Relaxed structures from a DFT study of one Ar atom in porous organosilicate glass (SiCOH) with two methyl groups to three Si (modelled as Si27C18O45H54)

They can include metastable forms, forms that only their symmetry keeps from distorting, and reference structures, such as a clean host or a free molecule. Many lattices were held, and may come from another functional. Learned potentials proposed many of the starting structures, and made any amorphous part.

A cell of the film with one added Ar (1 Ar, 18 C, 54 H, 45 O and 27 Si atoms), relaxed in r2SCAN+rVV10:
145
Lattice="13.3844 -0.1208 0.0651 -0.1024 13.5384 -0.6705 0.1121 -0.6492 11.4552" pbc="T T T"
C 0.909 7.925 0.193
C 7.537 11.938 0.164
O 10.364 12.144 0.189
O 6.099 4.768 0.349
H 11.315 5.252 0.313
H 0.495 6.913 0.263
H 7.549 10.857 0.334
H 2.717 0.23 0.376
Ar 5.133 8.38 0.383
Si 8.51 2.012 0.52
H 0.134 8.641 0.483
Si 11.828 11.523 0.509
H 1.849 12.38 0.473
H 6.611 12.336 0.592
C 2.61 13.153 0.611
H 3.585 12.661 0.676
O 12.236 1.334 0.773
O 5.074 1.608 0.871
H 1.73 7.988 0.91
Si 9.02 12.722 0.918
O 12.692 12.623 1.346
O 9.102 0.805 1.411
O 11.724 10.178 1.39
O 7.893 3.159 1.48
H 1.783 10.46 1.54
Si 6.71 4.259 1.769
Si 12.745 0.713 2.172
H 8.194 6.155 2.166
H 2.84 9.232 2.24
O 0.843 1.376 2.463
Si 4.977 1.985 2.452
H 11.083 7.35 2.452
H 9.612 8.331 2.499
C 2.31 10.164 2.451
O 9.092 12.375 2.499
O 5.524 3.515 2.62
Si 2.304 0.696 2.711
C 7.382 5.674 2.719
H 3.061 10.932 2.662
O 3.412 1.884 2.882
H 6.604 6.422 2.904
Si 11.581 9.701 2.949
C 10.578 8.161 2.986
H 7.045 0.834 3.151
O 11.709 1.145 3.331
H 5.621 -0.186 3.45
C 6 0.842 3.478
O 13.062 9.424 3.54
H 7.779 5.348 3.685
O 10.863 10.888 3.796
Si 1.181 9.973 3.9
H 2.015 5.373 4.022
H 10.385 7.827 4.01
Si 9.707 12.023 3.962
O 2.229 -0.115 4.129
H 4.725 8.343 4.132
H 5.987 1.174 4.521
H 3.487 4.527 4.516
Si 1.108 12.96 4.634
H 4.656 10.034 4.65
H 7.893 10.538 4.699
H 1.899 3.797 4.801
C 2.454 4.741 4.804
O 1.129 11.356 4.754
Si 11.789 0.738 4.916
O 1.754 8.821 4.895
C 4.613 9 5.002
O 13.1 -0.208 5.055
C 8.37 11.446 5.081
H 7.598 12.215 5.183
O 10.486 -0.173 5.266
H 12.258 7.572 5.539
H 12.687 2.887 5.63
H 3.443 2.462 5.739
H 5.473 8.832 5.66
Si 3.037 8.611 5.877
C 11.906 2.211 5.997
H 10.971 2.777 6.046
H 4.176 11.987 5.991
H 4.434 1.059 6.126
H 8.767 11.231 6.079
O 3.064 7.065 6.34
Si 2.329 5.616 6.411
H 5.589 12.957 6.459
C 3.836 1.864 6.563
C 12.335 7.924 6.572
H 12.952 8.827 6.566
O 1.67 0.03 6.715
O 0.758 5.822 6.778
C 4.908 12.166 6.786
H 11.331 8.188 6.92
H 5.494 11.25 6.913
H 12.184 1.921 7.015
H 4.49 2.501 7.167
O 2.867 9.547 7.187
H 11.749 11.991 7.182
H 9.739 0.793 7.405
Si 2.5 1.119 7.582
O 3.082 4.806 7.615
Si 13.055 6.615 7.641
H 11.233 10.395 7.754
O 1.435 2.223 8.13
O 11.836 5.647 8.147
C 11.529 11.397 8.076
H 8.353 1.565 8.203
H 7.468 3.966 8.24
C 9.264 0.982 8.372
O 0.84 10.723 8.364
Si 4.084 12.629 8.371
Si 2.337 10.151 8.583
H 10.681 11.857 8.593
H 8.96 0.02 8.795
O 3.13 0.314 8.851
O 0.415 7.387 8.874
O 10.738 3.355 8.957
O 3.337 11.342 9.026
Si 3.285 4.993 9.215
Si 12.992 11.32 9.186
C 7.518 4.274 9.288
Si 11.792 4.539 9.335
H 7.641 5.363 9.305
O 13.292 3.915 9.406
Si 10.39 1.869 9.519
Si 1.132 3.009 9.515
O 4.82 4.796 9.64
O 2.808 6.47 9.633
O 0.089 12.927 9.593
O 11.799 1.066 9.681
H 8.415 3.838 9.731
O 2.304 9.025 9.745
Si 1.633 7.55 9.941
O 5.553 2.27 10.032
O 2.425 3.851 9.986
O 5.315 -0.396 10.09
Si 5.993 3.842 10.213
H 7.611 11.464 10.54
O 12.657 10.497 10.566
Si 12.967 0.702 10.735
O 0.763 1.925 10.655
Si 5.852 0.904 10.862
C 11.271 5.295 10.934
H 10.2 5.524 10.892
O 7.458 0.751 11.022
O 9.742 2.018 11.014
H 11.804 6.226 11.143

A cell of the film with one added Ar (1 Ar, 18 C, 54 H, 45 O and 27 Si atoms), relaxed in r2SCAN+rVV10:
145
Lattice="13.3844 -0.1208 0.0651 -0.1024 13.5384 -0.6705 0.1121 -0.6492 11.4552" pbc="T T T"
C 0.902 7.931 0.202
C 7.531 11.928 0.156
O 10.359 12.126 0.188
O 6.13 4.772 0.339
H 11.316 5.252 0.324
H 0.488 6.919 0.271
H 7.537 10.846 0.322
H 2.711 0.241 0.371
Si 8.511 1.997 0.521
H 0.125 8.647 0.484
Si 11.827 11.516 0.508
H 1.84 12.392 0.466
H 6.606 12.33 0.582
C 2.602 13.163 0.606
H 3.576 12.669 0.671
O 12.232 1.332 0.766
O 5.063 1.618 0.858
H 1.717 7.997 0.925
Si 9.016 12.705 0.915
O 12.687 12.623 1.343
O 9.102 0.788 1.41
O 11.731 10.173 1.392
O 7.897 3.142 1.484
H 1.789 10.474 1.539
Si 6.723 4.254 1.764
Si 12.738 0.713 2.167
H 8.226 6.132 2.176
H 2.858 9.253 2.232
Si 4.969 1.994 2.438
C 2.32 10.179 2.448
O 0.833 1.381 2.46
H 11.1 7.343 2.455
H 9.626 8.32 2.508
O 9.086 12.354 2.496
O 5.523 3.522 2.606
Si 2.298 0.707 2.705
C 7.408 5.656 2.725
H 3.064 10.954 2.661
O 3.403 1.898 2.87
H 6.64 6.411 2.916
C 10.595 8.152 2.991
Si 11.592 9.696 2.951
H 7.031 0.833 3.139
O 11.699 1.143 3.325
H 5.602 -0.181 3.434
C 5.986 0.845 3.463
O 13.075 9.425 3.54
H 7.8 5.316 3.688
O 10.868 10.882 3.796
Si 1.194 9.98 3.897
H 2.014 5.373 4.032
H 10.407 7.818 4.016
Si 9.707 12.011 3.959
O 2.228 -0.101 4.125
H 4.756 8.328 4.165
H 5.973 1.175 4.507
H 3.485 4.525 4.524
Si 1.106 12.969 4.629
H 4.677 10.025 4.66
H 7.899 10.521 4.701
O 1.134 11.365 4.749
H 1.896 3.8 4.814
C 2.453 4.742 4.814
Si 11.781 0.736 4.91
O 1.772 8.832 4.893
O 13.096 -0.204 5.049
C 4.632 8.995 5.025
C 8.375 11.43 5.083
H 7.601 12.196 5.187
O 10.481 -0.181 5.259
H 12.267 7.574 5.548
H 12.668 2.889 5.624
H 3.448 2.462 5.734
H 5.483 8.838 5.696
Si 3.046 8.614 5.885
C 11.89 2.21 5.99
H 10.952 2.771 6.037
H 4.173 11.978 5.988
H 4.439 1.062 6.131
H 8.775 11.214 6.079
O 3.062 7.069 6.347
Si 2.33 5.619 6.421
H 5.586 12.948 6.458
C 3.838 1.868 6.562
C 12.34 7.925 6.58
H 12.958 8.827 6.578
O 1.664 0.042 6.71
O 0.758 5.82 6.789
C 4.902 12.159 6.786
H 11.336 8.189 6.926
H 5.486 11.242 6.918
H 12.168 1.922 7.009
H 4.489 2.507 7.166
O 2.869 9.551 7.192
H 11.748 11.988 7.181
H 9.739 0.796 7.401
Si 2.498 1.125 7.578
O 3.086 4.812 7.626
Si 13.057 6.615 7.651
H 11.229 10.393 7.752
O 1.438 2.233 8.13
C 11.526 11.394 8.075
H 8.355 1.567 8.201
H 7.461 3.968 8.217
O 11.838 5.648 8.159
C 9.266 0.984 8.368
O 0.836 10.717 8.363
Si 4.079 12.629 8.368
Si 2.336 10.152 8.588
H 10.678 11.855 8.591
H 8.961 0.021 8.791
O 3.127 0.316 8.845
O 0.418 7.386 8.883
O 10.738 3.356 8.965
Ar 5.659 8.459 9.041
O 3.33 11.348 9.031
Si 3.288 4.997 9.225
Si 12.988 11.315 9.185
C 7.52 4.285 9.263
Si 11.793 4.539 9.346
H 7.638 5.374 9.27
O 13.293 3.915 9.42
Si 10.392 1.866 9.519
Si 1.135 3.01 9.52
O 4.824 4.8 9.648
O 0.087 12.922 9.591
O 11.803 1.067 9.675
H 8.422 3.855 9.7
O 2.81 6.471 9.65
O 2.302 9.029 9.753
O 5.569 2.275 10.023
O 2.429 3.85 9.992
Si 1.634 7.553 9.952
O 5.314 -0.391 10.081
Si 6.006 3.848 10.205
H 7.609 11.457 10.533
O 12.656 10.493 10.565
Si 12.969 0.699 10.731
O 0.769 1.917 10.653
Si 5.853 0.907 10.854
C 11.27 5.294 10.944
H 10.199 5.521 10.903
O 7.456 0.739 11.024
O 9.742 2.004 11.014
H 11.802 6.226 11.153

A cell of the film with one added Ar (1 Ar, 18 C, 54 H, 45 O and 27 Si atoms), relaxed in r2SCAN+rVV10:
145
Lattice="13.3844 -0.1208 0.0651 -0.1024 13.5384 -0.6705 0.1121 -0.6492 11.4552" pbc="T T T"
C 0.889 7.926 0.191
C 7.524 11.954 0.173
O 10.354 12.139 0.189
H 11.315 5.322 0.29
H 0.474 6.915 0.26
H 7.527 10.872 0.339
H 2.715 0.248 0.394
O 6.107 4.781 0.358
Si 8.499 2.015 0.537
H 0.112 8.642 0.476
Si 11.822 11.513 0.483
H 1.853 12.392 0.487
H 6.605 12.36 0.608
C 2.611 13.167 0.627
H 3.589 12.679 0.69
O 12.227 1.344 0.792
O 5.059 1.642 0.886
H 1.705 7.991 0.913
Si 9.017 12.723 0.924
O 12.703 12.607 1.311
O 9.104 0.808 1.421
O 11.733 10.164 1.36
O 7.871 3.15 1.504
H 1.815 10.453 1.527
Si 6.704 4.269 1.784
Si 12.738 0.691 2.176
H 8.228 6.135 2.196
H 2.881 9.226 2.218
H 11.148 7.327 2.385
C 2.346 10.155 2.435
O 0.827 1.365 2.486
Si 4.96 2.014 2.468
H 9.661 8.279 2.467
O 9.09 12.364 2.502
O 5.505 3.545 2.636
H 3.094 10.926 2.649
Si 2.298 0.704 2.729
C 7.395 5.675 2.737
O 3.393 1.905 2.896
H 6.632 6.439 2.909
C 10.635 8.117 2.942
Si 11.606 9.677 2.917
Ar 10.874 4.235 2.979
H 7.027 0.856 3.159
O 11.692 1.076 3.342
H 5.601 -0.153 3.483
C 5.986 0.873 3.495
O 13.093 9.429 3.509
H 7.77 5.34 3.708
O 10.861 10.846 3.767
Si 1.215 9.957 3.881
H 2.042 5.385 4.02
H 10.458 7.758 3.959
Si 9.705 11.976 3.957
O 2.235 -0.107 4.148
H 4.778 8.37 4.163
H 5.985 1.218 4.534
H 3.501 4.522 4.52
Si 1.116 12.936 4.643
H 4.662 10.062 4.668
H 7.89 10.476 4.667
H 1.904 3.81 4.796
C 2.469 4.747 4.803
O 1.176 11.332 4.751
Si 11.785 0.676 4.928
O 1.78 8.797 4.873
C 4.636 9.029 5.026
O 13.097 -0.27 5.059
C 8.367 11.378 5.064
H 7.596 12.146 5.174
O 10.484 -0.234 5.29
H 12.283 7.587 5.522
H 12.687 2.827 5.632
H 3.419 2.445 5.74
H 5.486 8.885 5.7
Si 3.053 8.611 5.875
C 11.906 2.154 6.003
H 10.972 2.722 6.05
H 4.211 11.999 6.006
H 4.418 1.049 6.132
H 8.761 11.149 6.06
O 3.101 7.065 6.336
Si 2.351 5.623 6.41
H 5.61 12.978 6.497
C 3.815 1.851 6.566
C 12.347 7.933 6.557
H 12.963 8.836 6.566
O 1.651 0.01 6.731
O 0.782 5.843 6.778
C 4.929 12.181 6.813
H 11.339 8.193 6.896
H 5.519 11.269 6.946
H 12.186 1.868 7.022
H 4.463 2.494 7.169
O 2.848 9.542 7.184
H 11.759 12.039 7.153
H 9.726 0.785 7.432
Si 2.482 1.106 7.59
O 3.095 4.806 7.615
Si 13.056 6.619 7.628
H 11.25 10.43 7.694
C 11.534 11.43 8.035
O 1.419 2.212 8.136
O 11.839 5.635 8.105
H 8.337 1.569 8.213
H 7.432 3.96 8.235
C 9.247 0.987 8.394
O 0.839 10.75 8.352
Si 4.081 12.632 8.387
H 10.676 11.874 8.55
Si 2.326 10.155 8.579
H 8.938 0.03 8.828
O 3.117 0.307 8.86
O 0.386 7.387 8.88
O 10.721 3.363 8.959
O 3.339 11.334 9.027
Si 3.276 4.997 9.217
Si 12.981 11.339 9.165
C 7.503 4.281 9.279
Si 11.784 4.549 9.314
H 7.635 5.368 9.279
O 13.278 3.914 9.399
Si 10.371 1.883 9.536
Si 1.118 3.01 9.515
O 2.786 6.473 9.623
O 0.07 12.939 9.602
O 11.78 1.081 9.703
H 8.403 3.842 9.711
O 4.806 4.806 9.663
O 2.276 9.03 9.741
Si 1.611 7.553 9.94
O 5.554 2.28 10.04
O 2.413 3.852 9.979
O 5.294 -0.386 10.121
Si 5.988 3.854 10.223
O 12.625 10.494 10.525
H 7.592 11.485 10.551
O 0.748 1.936 10.665
Si 12.952 0.713 10.751
Si 5.841 0.917 10.88
C 11.264 5.341 10.893
H 10.191 5.562 10.85
O 7.446 0.749 11.042
O 9.722 2.038 11.031
H 11.792 6.281 11.077

A cell of the film with one added Ar (1 Ar, 18 C, 54 H, 45 O and 27 Si atoms), relaxed in r2SCAN+rVV10:
145
Lattice="13.3844 -0.1208 0.0651 -0.1024 13.5384 -0.6705 0.1121 -0.6492 11.4552" pbc="T T T"
C 7.555 11.935 0.121
H 0.492 6.89 0.242
C 0.896 7.907 0.176
O 10.375 12.163 0.172
O 6.053 4.768 0.339
H 11.341 5.197 0.295
H 7.579 10.851 0.276
H 2.713 0.246 0.358
H 1.836 12.393 0.442
Si 8.499 2.011 0.495
H 0.112 8.614 0.462
Si 11.833 11.532 0.499
H 6.619 12.316 0.543
C 2.601 13.161 0.588
H 3.573 12.664 0.652
O 12.234 1.332 0.754
O 5.076 1.604 0.866
H 1.711 7.977 0.898
Si 9.022 12.727 0.894
O 12.696 12.63 1.343
O 9.09 0.811 1.397
O 7.876 3.166 1.441
O 11.717 10.186 1.376
H 1.723 10.465 1.515
Si 6.691 4.259 1.749
H 8.163 6.168 2.11
Si 12.744 0.721 2.157
H 2.807 9.251 2.198
O 0.841 1.387 2.447
Si 4.978 1.978 2.447
H 11.017 7.364 2.409
C 2.264 10.173 2.418
H 9.566 8.373 2.465
O 9.086 12.371 2.474
O 5.523 3.508 2.617
H 3.004 10.953 2.626
Si 2.298 0.696 2.695
C 7.379 5.672 2.69
O 3.412 1.875 2.877
H 6.603 6.409 2.915
Si 11.559 9.701 2.93
C 10.528 8.179 2.951
H 7.048 0.834 3.142
O 11.704 1.158 3.31
H 5.631 -0.198 3.429
C 6.003 0.833 3.467
O 13.032 9.396 3.527
H 7.819 5.34 3.635
O 10.858 10.896 3.781
Si 1.149 9.968 3.875
Si 9.7 12.03 3.941
H 1.969 5.352 3.997
H 10.327 7.839 3.971
O 2.213 -0.125 4.106
H 4.723 8.346 4.12
H 5.987 1.155 4.514
H 3.443 4.508 4.488
H 4.632 10.04 4.625
Si 1.091 12.959 4.615
H 7.88 10.552 4.676
O 1.079 11.354 4.722
H 1.856 3.785 4.793
C 2.411 4.727 4.781
Si 11.774 0.758 4.898
O 1.739 8.827 4.872
C 4.599 9.007 4.984
O 13.093 -0.172 5.056
C 8.362 11.457 5.06
O 10.475 -0.162 5.239
H 7.594 12.229 5.163
H 12.187 7.572 5.548
H 12.643 2.921 5.603
H 5.456 8.854 5.648
H 3.44 2.457 5.73
Si 3.022 8.608 5.852
C 11.869 2.238 5.971
H 10.927 2.792 6.017
H 4.194 11.98 5.981
H 4.438 1.057 6.111
H 8.757 11.238 6.057
O 3.048 7.058 6.299
Si 2.303 5.616 6.383
H 12.936 8.822 6.542
H 5.599 12.953 6.465
C 3.835 1.856 6.551
C 12.303 7.931 6.574
O 1.681 0.005 6.697
O 0.734 5.835 6.757
C 4.917 12.157 6.783
H 5.505 11.243 6.911
H 12.15 1.956 6.99
H 11.316 8.215 6.952
H 4.485 2.493 7.159
O 2.852 9.532 7.171
H 11.72 12.046 7.21
H 9.734 0.777 7.384
Si 2.5 1.101 7.565
O 3.058 4.805 7.585
Si 13.031 6.618 7.631
H 11.255 10.408 7.701
O 1.43 2.202 8.108
O 11.816 5.646 8.138
C 11.52 11.401 8.073
H 8.343 1.533 8.188
H 7.508 3.907 8.266
O 0.831 10.719 8.345
C 9.262 0.961 8.353
Si 4.08 12.615 8.362
Si 2.326 10.14 8.566
H 10.659 11.808 8.613
H 8.971 -0.004 8.778
O 3.127 0.3 8.837
O 10.727 3.344 8.93
O 0.396 7.381 8.866
O 3.33 11.327 9.011
Si 3.273 4.988 9.183
Si 12.99 11.32 9.174
C 7.52 4.247 9.306
Si 11.784 4.524 9.314
H 7.644 5.335 9.293
O 13.286 3.903 9.361
Si 10.383 1.858 9.496
Si 1.126 3 9.486
O 4.811 4.783 9.597
O 2.798 6.463 9.61
O 0.091 12.928 9.574
O 11.795 1.061 9.662
O 2.287 9.017 9.731
H 8.4 3.824 9.793
Si 1.62 7.54 9.926
Ar 9.912 8.504 9.851
O 5.533 2.259 10.022
O 2.417 3.844 9.956
O 5.302 -0.41 10.092
Si 5.972 3.832 10.2
H 7.638 11.475 10.499
O 0.756 1.927 10.636
O 12.668 10.503 10.56
Si 12.964 0.701 10.716
Si 5.842 0.895 10.852
C 11.281 5.254 10.93
H 10.209 5.479 10.909
O 7.45 0.743 10.997
O 9.736 2.009 10.991
H 11.814 6.183 11.146

A cell of the film with one added Ar (1 Ar, 18 C, 54 H, 45 O and 27 Si atoms), relaxed in r2SCAN+rVV10:
145
Lattice="13.3844 -0.1208 0.0651 -0.1024 13.5384 -0.6705 0.1121 -0.6492 11.4552" pbc="T T T"
C 0.886 7.934 0.198
C 7.528 11.941 0.186
O 10.358 12.129 0.198
O 6.133 4.777 0.348
H 11.299 5.279 0.303
H 0.471 6.923 0.267
H 2.712 0.254 0.373
H 7.518 10.864 0.38
Si 8.509 2.002 0.525
H 0.108 8.651 0.476
Si 11.826 11.516 0.515
H 1.84 12.401 0.46
H 6.609 12.369 0.598
C 2.604 13.17 0.603
H 3.577 12.675 0.664
O 12.231 1.334 0.774
O 5.073 1.607 0.881
H 1.698 8 0.925
Si 9.02 12.716 0.929
O 12.689 12.623 1.346
O 9.111 0.798 1.412
O 11.728 10.173 1.4
O 7.891 3.142 1.492
H 1.771 10.482 1.534
Si 6.721 4.257 1.774
Si 12.739 0.712 2.173
H 8.231 6.129 2.195
H 2.844 9.254 2.211
C 2.309 10.181 2.437
O 0.835 1.38 2.466
Si 4.972 1.996 2.458
H 11.085 7.344 2.474
H 9.616 8.33 2.519
O 9.097 12.374 2.511
O 5.518 3.527 2.614
H 3.056 10.953 2.648
Si 2.3 0.705 2.709
C 7.408 5.655 2.738
O 3.404 1.896 2.883
H 6.641 6.414 2.926
C 10.583 8.159 3.005
Si 11.589 9.697 2.959
H 7.039 0.852 3.167
O 11.704 1.14 3.335
H 5.617 -0.168 3.473
C 5.994 0.861 3.493
O 13.072 9.42 3.545
H 7.793 5.312 3.703
O 10.874 10.888 3.804
Si 1.193 9.976 3.893
H 2.047 5.381 4.028
H 10.39 7.832 4.031
Si 9.714 12.019 3.973
O 2.231 -0.111 4.124
H 4.771 8.346 4.172
H 5.981 1.2 4.534
H 3.51 4.527 4.533
Si 1.113 12.962 4.632
H 4.665 10.044 4.66
H 7.911 10.521 4.71
H 1.915 3.806 4.805
C 2.475 4.746 4.813
O 1.138 11.357 4.75
Si 11.791 0.736 4.921
O 1.779 8.825 4.881
C 4.634 9.015 5.029
O 13.105 -0.206 5.058
C 8.383 11.431 5.094
H 7.606 12.194 5.202
O 10.491 -0.177 5.279
H 12.254 7.576 5.543
H 12.693 2.884 5.635
H 3.451 2.462 5.74
H 5.485 8.873 5.703
Si 3.049 8.618 5.882
C 11.907 2.212 5.998
H 10.973 2.781 6.04
H 4.184 11.993 5.997
H 4.446 1.066 6.142
H 8.784 11.213 6.089
O 3.072 7.073 6.348
Si 2.343 5.622 6.419
H 5.594 12.959 6.481
C 3.841 1.87 6.571
C 12.356 7.929 6.573
H 12.995 8.816 6.557
O 1.679 0.031 6.712
Ar 8.38 7.8 6.665
O 0.769 5.82 6.783
C 4.907 12.169 6.8
H 11.366 8.22 6.936
H 5.49 11.252 6.931
H 12.178 1.923 7.018
H 4.487 2.513 7.175
O 2.857 9.555 7.188
H 11.718 11.95 7.179
H 9.73 0.79 7.407
Si 2.5 1.123 7.582
O 3.095 4.816 7.628
Si 13.06 6.61 7.639
H 11.197 10.37 7.791
O 1.432 2.227 8.124
O 11.836 5.64 8.131
C 11.504 11.377 8.088
H 8.344 1.565 8.2
H 7.421 3.982 8.209
C 9.254 0.982 8.373
O 0.824 10.718 8.364
Si 4.074 12.632 8.379
Si 2.324 10.153 8.585
H 10.663 11.852 8.604
H 8.948 0.021 8.799
O 3.125 0.321 8.855
O 0.408 7.376 8.882
O 10.727 3.356 8.955
O 3.319 11.348 9.03
Si 3.281 4.995 9.23
Si 12.975 11.311 9.189
C 7.502 4.276 9.26
Si 11.784 4.54 9.327
H 7.635 5.364 9.286
O 13.28 3.908 9.409
Si 10.38 1.87 9.52
Si 1.123 3.006 9.513
O 0.069 12.92 9.59
O 11.788 1.068 9.682
H 8.406 3.828 9.674
O 4.812 4.795 9.667
O 2.801 6.469 9.654
O 2.293 9.025 9.745
O 5.558 2.271 10.045
O 2.414 3.849 9.987
Si 1.624 7.551 9.95
O 5.303 -0.396 10.102
Si 5.997 3.844 10.217
O 0.758 1.915 10.647
O 12.651 10.488 10.571
H 7.611 11.443 10.558
Si 12.957 0.698 10.734
Si 5.85 0.901 10.871
C 11.26 5.313 10.915
H 10.19 5.545 10.866
O 7.455 0.737 11.03
O 9.731 2.019 11.014
H 11.795 6.245 11.116
